Relaxed surfaces of BAsCa2N4 (I-4)

Miller indices refer to the conventional cell with roughly a = 5.1 Å, c = 6.5 Å. A slab's termination, or an adsorbate's site, needn't be the most stable one. Unless it was free, the lattice is the bulk crystal's, which may come from another functional.

A (301) slab (14 As, 14 B, 28 Ca and 56 N atoms), relaxed in r2SCAN with the first 40 atoms held:
112
Lattice="10.402 0 0 2.6005 10.2711 0 0 0 26.803" pbc="T T F"
Ca 5.201 7.352 11.206
Ca 10.402 7.352 11.206
B 2.6 8.954 11.625
B 7.801 8.954 11.625
N 5.945 4.641 11.949
N 11.146 4.641 11.949
As 2.6 0.285 12.044
As 7.801 0.285 12.044
Ca 5.201 1.887 12.464
Ca 10.402 1.887 12.464
N 3.796 9.519 12.542
N 8.997 9.519 12.542
N 7.058 7.899 12.584
N 12.259 7.899 12.584
N 4.006 6.033 12.78
N 9.207 6.033 12.78
Ca 2.6 3.49 12.883
Ca 7.801 3.49 12.883
B 5.201 5.092 13.302
B 10.402 5.092 13.302
N 3.344 0.779 13.626
N 8.545 0.779 13.626
As 2.6 6.694 13.722
As 7.801 6.694 13.722
Ca 5.201 8.296 14.141
Ca 10.402 8.296 14.141
N 6.396 5.656 14.219
N 11.597 5.656 14.219
N 4.457 4.036 14.261
N 9.658 4.036 14.261
N 1.405 2.17 14.457
N 6.606 2.17 14.457
Ca 2.6 9.898 14.56
Ca 7.801 9.898 14.56
B 2.6 1.229 14.979
B 7.801 1.229 14.979
N 3.344 7.187 15.303
N 8.545 7.187 15.303
As 5.201 2.831 15.399
As 10.402 2.831 15.399
N 2.585 2.401 7.005
N 2.453 1.339 7.305
Ca 9.919 9.778 7.497
N 4.061 7.34 7.833
Ca 2.744 5.136 7.891
N 9.459 7.489 7.902
N 7.543 9.592 7.898
Ca 8.324 3.753 8.232
N 7.85 1.417 8.602
B 10.309 6.563 8.621
As 2.541 8.152 8.627
Ca 5.319 9.241 8.578
B 5.031 6.577 8.653
As 7.934 8.069 8.718
N 11.752 6.724 8.878
N 6.405 6.969 9.003
N 9.696 5.423 9.319
N 6.452 3.338 9.362
N 4.436 5.468 9.434
Ca 5.143 0.982 9.49
Ca 9.976 0.954 9.516
N 1.761 3.723 9.536
B 7.324 2.118 9.769
B 2.509 2.723 10.322
As 10.556 4.15 10.337
N 3.283 8.379 10.299
As 5.22 4.132 10.367
N 8.47 8.263 10.4
N 9.277 2.987 10.538
N 3.919 2.91 10.714
Ca 2.567 5.947 10.848
Ca 7.805 5.866 10.769
N 1.813 1.585 10.933
N 6.576 9.902 11.049
N 6.991 1.594 11.096
N 11.83 9.926 11.153
N 7.062 0.112 15.825
Ca 2.63 4.465 15.821
N 1.837 0.144 15.86
N 3.789 1.811 15.942
N 8.967 1.84 15.932
Ca 7.803 4.363 15.878
Ca 5.235 6.115 16.201
N 6.635 8.589 16.161
N 11.868 8.578 16.191
Ca 10.354 5.986 16.376
B 2.639 7.628 16.642
B 7.84 7.572 16.641
N 11.184 3.628 16.819
N 5.986 3.36 17.017
As 5.185 9.294 17.031
As 10.415 9.296 17.01
N 7.16 6.453 17.45
N 9.035 8.151 17.528
N 3.876 8.088 17.57
Ca 5.196 0.033 17.683
N 1.871 6.547 17.705
N 9.109 4.407 17.889
N 4.034 4.73 17.86
Ca 2.331 2.024 17.961
B 10.252 3.432 18.002
B 5.423 4.188 18.101
Ca 2.633 10.229 18.139
Ca 8.071 2.106 18.178
N 10.771 9.95 18.641
N 5.658 10.039 18.578
N 10.414 2.239 18.73
As 2.721 5.48 18.812
As 7.894 5.457 18.846
Ca 5.545 7.231 19.088
N 6.199 4.73 19.19
Ca 10.341 7.685 19.286

A (130) slab (14 As, 14 B, 28 Ca and 56 N atoms), relaxed in r2SCAN with the first 36 atoms held:
112
Lattice="6.6243 0 0 0 16.447 0 0 0 26.5329" pbc="T T F"
As 1.656 4.112 11.622
Ca 4.968 4.112 11.622
Ca 1.656 12.335 11.622
As 4.968 12.335 11.622
N 0.778 0.276 12.117
N 4.091 8.499 12.117
N 5.846 6.251 12.168
N 2.534 14.475 12.168
B 0 1.645 12.444
Ca 3.312 1.645 12.444
Ca 0 9.868 12.444
B 3.312 9.868 12.444
N 2.534 5.262 12.72
N 5.846 13.485 12.72
N 0.778 3.014 12.772
N 4.091 11.237 12.772
Ca 1.656 7.401 13.266
As 4.968 7.401 13.266
As 1.656 15.625 13.266
Ca 4.968 15.625 13.266
N 5.846 1.317 13.813
N 4.091 3.565 13.761
N 2.534 9.541 13.813
N 0.778 11.789 13.761
Ca 0 4.934 14.089
B 3.312 4.934 14.089
B 0 13.158 14.089
Ca 3.312 13.158 14.089
N 2.534 0.327 14.364
N 4.091 6.303 14.416
N 5.846 8.551 14.364
N 0.778 14.527 14.416
Ca 1.656 2.467 14.911
As 4.968 2.467 14.911
As 1.656 10.691 14.911
Ca 4.968 10.691 14.911
N 0.093 0.857 6.738
N 4.433 10.946 6.872
N 4.469 12.075 7.04
Ca 1.578 8.703 7.214
As 5.597 5.771 7.633
B 6.229 0.175 7.721
N 0.196 7.035 7.668
Ca 2.241 0.689 7.786
Ca 6.173 2.744 8.072
As 1.801 13.693 8.227
N 1.796 2.947 8.409
Ca 2.056 5.182 8.376
Ca 4.742 14.107 8.471
N 3.97 1.798 8.925
N 0.812 10.149 8.857
N 5.839 16.11 8.936
N 4.47 5.886 8.952
N 3.001 8.402 9.01
Ca 3.306 11.25 9.219
B 2.844 2.711 9.348
N 2.537 15.016 9.323
Ca 5.404 8.407 9.362
N 0.696 12.716 9.42
B 0.193 11.356 9.519
As 1.743 9.061 10.05
As 4.878 0.785 10.105
N 0.945 5.41 10.507
N 5.771 11.049 10.494
N 3.953 13.267 10.47
Ca 0.473 15.046 10.631
N 2.941 3.309 10.698
Ca 3.27 6.643 10.755
B 3.304 14.754 10.808
N 0.653 7.937 11.021
B 0.256 6.513 11.141
N 4.138 16.012 11.132
N 5.692 1.943 11.184
N 2.335 10.204 11.247
N 2.335 4.598 15.286
N 5.692 12.859 15.349
B 0.256 8.289 15.392
N 4.138 15.237 15.401
N 0.653 6.865 15.512
B 3.304 0.049 15.725
Ca 3.27 8.159 15.778
N 2.941 11.493 15.835
Ca 0.473 16.203 15.902
N 5.771 3.753 16.039
N 0.945 9.392 16.025
N 3.953 1.535 16.063
As 4.878 14.018 16.428
As 1.743 5.741 16.483
B 0.193 3.446 17.014
N 0.696 2.087 17.113
Ca 5.404 6.395 17.17
B 2.844 12.092 17.185
N 2.537 16.233 17.21
Ca 3.306 3.552 17.314
N 3.001 6.4 17.523
N 4.47 8.916 17.581
N 3.97 13.004 17.608
N 5.839 15.139 17.596
N 0.812 4.653 17.676
Ca 4.742 0.695 18.062
N 1.796 11.855 18.124
Ca 2.056 9.62 18.156
As 1.801 1.109 18.305
Ca 6.173 12.058 18.461
Ca 2.241 14.114 18.747
B 6.229 14.627 18.812
N 0.196 7.767 18.864
As 5.597 9.031 18.9
Ca 1.578 6.099 19.319
N 4.469 2.727 19.493
N 4.433 3.856 19.66
N 0.093 13.945 19.795

A (301) slab (7 As, 7 B, 14 Ca and 28 N atoms), relaxed in r2SCAN with the first 19 atoms held:
56
Lattice="5.201 0 0 2.6005 10.2711 0 0 0 26.5645" pbc="T T F"
B 2.6 1.229 11.387
N 3.344 7.187 11.71
As 5.201 2.831 11.806
Ca 2.6 4.433 12.225
N 1.857 0.173 12.346
N 3.796 1.794 12.303
N 6.606 8.579 12.542
Ca 5.201 6.035 12.645
B 2.6 7.638 13.064
N 5.945 3.324 13.388
As 5.201 9.24 13.483
Ca 5.201 0.571 13.902
N 1.857 6.582 14.023
N 3.796 8.202 13.98
N 4.006 4.716 14.219
Ca 2.6 2.173 14.322
B 5.201 3.775 14.741
N 5.945 9.733 15.065
As 2.6 5.377 15.16
Ca 5.584 6.457 7.75
N 6.828 10.121 7.699
As 2.643 0.383 8.428
B 2.456 9.157 8.418
N 5.606 4.221 8.45
Ca 5.302 1.887 8.681
N 3.844 9.414 8.826
N 6.999 7.988 9.064
Ca 2.612 3.877 9.16
N 3.986 6.048 9.189
B 5.191 4.906 9.745
N 3.314 0.669 10.109
As 2.625 6.732 10.121
N 6.459 5.614 10.534
Ca 5.178 8.364 10.492
N 1.411 2.195 10.82
N 4.421 4.122 10.828
Ca 2.611 9.958 11.003
N 4.47 2.672 15.586
N 1.171 4.409 15.725
Ca 5.231 7.013 15.66
N 1.494 0.901 15.932
Ca 2.578 8.682 16.099
B 5.256 10.174 16.412
As 5.268 1.63 16.778
N 3.466 5.872 16.809
N 3.927 0.433 17.316
N 4.542 9.081 17.275
Ca 2.737 2.652 17.566
N 6.695 7.211 17.76
Ca 5.506 4.82 17.992
N 2.969 5.081 17.954
B 2.821 6.566 18.187
N 5.733 2.327 18.362
As 5.279 8.121 18.628
Ca 2.877 10.149 18.951
N 3.924 7.021 19.113

A (301) slab (7 As, 7 B, 14 Ca and 28 N atoms), relaxed in r2SCAN with the first 19 atoms held:
56
Lattice="5.201 0 0 2.6005 10.2711 0 0 0 26.5645" pbc="T T F"
B 2.6 1.229 11.387
N 3.344 7.187 11.71
As 5.201 2.831 11.806
Ca 2.6 4.433 12.225
N 1.857 0.173 12.346
N 3.796 1.794 12.303
N 6.606 8.579 12.542
Ca 5.201 6.035 12.645
B 2.6 7.638 13.064
N 5.945 3.324 13.388
As 5.201 9.24 13.483
Ca 5.201 0.571 13.902
N 1.857 6.582 14.023
N 3.796 8.202 13.98
N 4.006 4.716 14.219
Ca 2.6 2.173 14.322
B 5.201 3.775 14.741
N 5.945 9.733 15.065
As 2.6 5.377 15.16
Ca 5.589 6.451 7.75
N 6.809 10.106 7.689
As 2.636 0.4 8.425
B 2.446 9.162 8.42
N 5.598 4.213 8.46
Ca 5.302 1.865 8.655
N 3.828 9.438 8.842
N 7.003 7.98 9.063
Ca 2.603 3.857 9.172
N 3.993 6.038 9.198
B 5.174 4.911 9.748
N 3.315 0.67 10.112
As 2.627 6.727 10.121
N 6.464 5.608 10.537
Ca 5.178 8.374 10.484
N 1.413 2.201 10.828
N 4.42 4.132 10.849
Ca 2.609 9.956 10.999
Ca 5.184 7.057 15.594
N 4.434 2.731 15.652
N 1.186 4.377 15.739
N 1.411 0.847 16.014
Ca 2.648 8.793 16.373
B 5.304 10.102 16.415
As 5.185 1.621 16.834
N 3.201 6.189 16.798
N 4.904 8.799 17.066
N 3.814 0.52 17.34
Ca 2.573 2.611 17.482
Ca 5.357 4.721 17.899
N 2.565 5.769 17.903
N 5.594 2.369 18.425
B 2.102 7.019 18.719
N 5.873 6.848 18.796
As 4.81 8.413 18.821
N 2.942 8.156 18.965
Ca 4.77 0.12 19.362

A (101) slab (6 As, 6 B, 12 Ca and 24 N atoms), relaxed in r2SCAN with the first 18 atoms held:
48
Lattice="5.201 0 0 0 8.4221 0 0 0 27.2923" pbc="T T F"
Ca 2.6 0.696 11.601
Ca 0 4.907 11.601
N 4.006 3.07 12.519
N 1.405 7.281 12.519
B 0 1.998 12.623
B 2.6 6.21 12.623
N 4.457 0.648 13.083
N 1.857 4.859 13.083
As 2.6 3.301 13.646
As 0 7.512 13.646
N 1.195 2.152 13.689
N 3.796 6.363 13.689
Ca 2.6 0.393 14.669
Ca 0 4.604 14.669
N 3.344 3.124 15.293
N 0.744 7.335 15.293
Ca 0 1.695 15.692
Ca 2.6 5.906 15.692
Ca 2.628 4.203 7.708
N 4.035 6.24 8.449
N 1.709 2.254 8.597
B 5.016 5.24 8.896
B 2.555 1.078 8.958
N 4.466 3.896 9.095
N 1.899 8.226 9.24
N 1.245 5.394 9.288
N 3.941 1.16 9.427
As 0.103 2.324 9.502
As 2.629 6.62 9.505
Ca 5.176 7.842 10.454
Ca 2.6 3.696 10.721
N 3.312 6.261 11.141
N 0.756 2.172 11.173
N 3.986 8.233 16.505
N 1.412 4.041 16.614
B 2.581 2.905 16.713
B 5.185 7.224 16.664
N 1.855 1.579 17.065
N 4.435 5.856 17.067
N 3.792 3.102 17.715
As 5.152 4.336 17.682
N 1.28 7.295 17.734
As 2.664 0.092 17.769
Ca 2.542 4.882 18.73
Ca 5.111 1.768 19.045
N 3.462 0.063 19.359
N 0.36 4.446 19.417
Ca 5.099 6.819 19.429

A (121) slab (10 As, 10 B, 20 Ca and 40 N atoms), relaxed in r2SCAN with the first 30 atoms held:
80
Lattice="8.4221 0 0 1.9985 9.6948 0 0 0 26.0258" pbc="T T F"
As 6.513 2.92 11.351
As 7.512 7.768 11.351
N 6.282 1.215 11.932
Ca 3.604 3.783 11.899
N 7.281 6.063 11.932
Ca 4.604 8.631 11.899
N 1.152 2.315 12.382
Ca 9.118 4.646 12.448
N 2.152 7.163 12.382
Ca 10.117 9.494 12.448
N 3.86 1.449 12.615
N 4.859 6.296 12.615
N 6.335 3.912 12.862
N 7.335 8.759 12.862
B 5.21 0.662 12.996
B 6.21 5.509 12.996
As 2.302 1.525 13.545
As 3.301 6.373 13.545
Ca 7.815 2.388 14.094
N 3.07 4.668 14.127
Ca 8.815 7.236 14.094
N 4.069 9.515 14.127
N 5.363 0.92 14.577
Ca 4.907 3.251 14.642
N 6.363 5.768 14.577
Ca 5.906 8.099 14.642
N 8.071 0.054 14.81
N 9.07 4.901 14.81
N 2.124 2.516 15.056
N 3.124 7.364 15.056
Ca 3.461 1.855 7.374
N 8.407 0.038 8.013
N 9.351 4.741 7.989
Ca 9.849 7.267 7.979
N 7.196 7.831 8.007
Ca 8.116 2.474 8.103
N 3.859 4.085 8.273
N 6.326 6.984 8.34
N 5.478 2.048 8.408
N 4.953 9.403 8.366
B 4.951 3.276 8.933
B 5.965 8.434 8.856
As 2.226 4.261 9.095
As 3.27 9.284 9.142
Ca 6.574 0.19 9.438
Ca 7.875 5.292 9.67
N 2.084 2.603 9.782
Ca 4.652 5.989 9.848
N 3.083 7.571 9.766
Ca 3.835 1.191 10.277
N 5.305 3.751 10.292
N 9.027 7.63 10.346
N 6.314 8.585 10.304
N 8.072 2.935 10.439
N 2.162 5.335 10.627
N 1.143 0.507 10.709
B 1.016 2.06 10.797
B 2.016 6.923 10.787
B 1.932 4.021 14.766
B 3.048 9.009 15.203
As 6.54 0.132 15.687
As 7.451 4.975 15.726
N 7.188 3.244 16.157
N 8.322 8.082 16.293
Ca 3.604 0.968 16.492
Ca 4.682 6.029 16.693
N 3.392 9.535 16.737
B 7.148 7.431 16.93
Ca 0.678 2.103 16.99
B 6.189 2.536 16.962
N 5.881 8.118 16.998
N 4.87 3.114 17.143
N 6.517 1.107 17.242
Ca 1.531 5.771 17.198
N 7.373 5.97 17.205
N 2.186 3.621 17.886
Ca 9.87 8.826 18.012
N 3.14 7.097 18.13
As 4.282 8.519 18.069
As 3.755 3.476 18.558
